Relaxed crystal structures

HfW2O8 (P213), relaxed in r2SCAN:
{"group": "P2_13", "cell": {"a": 9.171}, "sites": [["Hf", "4a", 0.2515, 0.2515, 0.2515], ["W", "4a", 0.5913, 0.5913, 0.5913], ["W", "4a", 0.8509, 0.8509, 0.8509], ["O", "4a", 0.4834, 0.4834, 0.4834], ["O", "4a", 0.7418, 0.7418, 0.7418], ["O", "12b", 0.038, 0.8069, 0.8178], ["O", "12b", 0.0446, 0.3028, 0.188]]}

Sr2CdWO6 (P21/c), relaxed in r2SCAN:
{"group": "P2_1/c", "cell": {"a": 5.734, "b": 5.853, "c": 9.958, "beta": 125.19}, "sites": [["Sr", "4e", 0.2394, 0.0436, 0.7486], ["Cd", "2a", 0, 0, 0], ["W", "2d", 0.5, 0, 0.5], ["O", "4e", 0.1907, 0.187, 0.4609], ["O", "4e", 0.2702, 0.7314, 0.4531], ["O", "4e", 0.3536, 0.0266, 0.2718]]}

Pr2W3O12 (C2/c), relaxed in r2SCAN:
{"group": "C2/c", "cell": {"a": 7.848, "b": 11.733, "c": 11.656, "beta": 109.62}, "sites": [["Pr", "8f", 0.1802, 0.1264, 0.0948], ["W", "4e", 0, 0.8821, 0.25], ["W", "8f", 0.1551, 0.3549, 0.5477], ["O", "8f", 0.0119, 0.0407, 0.8868], ["O", "8f", 0.0688, 0.2997, 0.9612], ["O", "8f", 0.1167, 0.2128, 0.4254], ["O", "8f", 0.1382, 0.463, 0.4413], ["O", "8f", 0.1923, 0.2051, 0.7809], ["O", "8f", 0.221, 0.4244, 0.692]]}

Sr2CdWO6 (P21/c), relaxed in r2SCAN+U:
{"group": "P2_1/c", "cell": {"a": 5.737, "b": 5.855, "c": 9.961, "beta": 125.19}, "sites": [["Sr", "4e", 0.2394, 0.0435, 0.7486], ["Cd", "2a", 0, 0, 0], ["W", "2d", 0.5, 0, 0.5], ["O", "4e", 0.1907, 0.1871, 0.4608], ["O", "4e", 0.27, 0.7315, 0.4529], ["O", "4e", 0.3539, 0.0269, 0.2719]]}

Sr2CaWO6 (P21/c), relaxed in r2SCAN+U:
{"group": "P2_1/c", "cell": {"a": 5.762, "b": 5.876, "c": 10.029, "beta": 125.22}, "sites": [["Sr", "4e", 0.2392, 0.0424, 0.7486], ["Ca", "2a", 0, 0, 0], ["W", "2d", 0.5, 0, 0.5], ["O", "4e", 0.1917, 0.1874, 0.46], ["O", "4e", 0.2691, 0.7324, 0.4524], ["O", "4e", 0.3559, 0.0273, 0.2733]]}

CuScW2O8 (P2/c), relaxed in r2SCAN:
{"group": "P2/c", "cell": {"a": 9.509, "b": 5.711, "c": 4.983, "beta": 92.02}, "sites": [["Cu", "2e", 0, 0.6708, 0.25], ["Sc", "2f", 0.5, 0.6879, 0.25], ["W", "4g", 0.243, 0.1785, 0.251], ["O", "4g", 0.3619, 0.8943, 0.4484], ["O", "4g", 0.1463, 0.8942, 0.0628], ["O", "4g", 0.3787, 0.381, 0.3972], ["O", "4g", 0.1222, 0.3706, 0.0918]]}
